Relaxed crystal structures

ZrMo2GaC2 (P63/mmc), no spin, relaxed in r2SCAN:
{"group": "P6_3/mmc", "cell": {"a": 3.109, "c": 18.684}, "sites": [["Zr", "2a", 0, 0, 0], ["Mo", "4f", "1/3", "2/3", 0.1392], ["Ga", "2b", 0, 0, 0.25], ["C", "4f", "2/3", "1/3", 0.0771]]}

ZrMo2GaC2 (P63/mmc), relaxed in r2SCAN:
{"group": "P6_3/mmc", "cell": {"a": 3.109, "c": 18.684}, "sites": [["Zr", "2a", 0, 0, 0], ["Mo", "4f", "1/3", "2/3", 0.1392], ["Ga", "2b", 0, 0, 0.25], ["C", "4f", "2/3", "1/3", 0.0771]]}

Sc2Mo2AlC3 (P63/mmc), relaxed in r2SCAN:
{"group": "P6_3/mmc", "cell": {"a": 3.13, "c": 24.151}, "sites": [["Sc", "4f", "1/3", "2/3", 0.055], ["Mo", "4e", 0, 0, 0.1632], ["Al", "2c", "1/3", "2/3", 0.25], ["C", "2a", 0, 0, 0], ["C", "4f", "2/3", "1/3", 0.1183]]}

ScMoC2 (P63/mmc), no spin, relaxed in r2SCAN:
{"group": "P6_3/mmc", "cell": {"a": 3.396, "c": 9.255}, "sites": [["Sc", "2a", 0, 0, 0], ["Mo", "2c", "1/3", "2/3", 0.25], ["C", "4f", "2/3", "1/3", 0.1625]]}
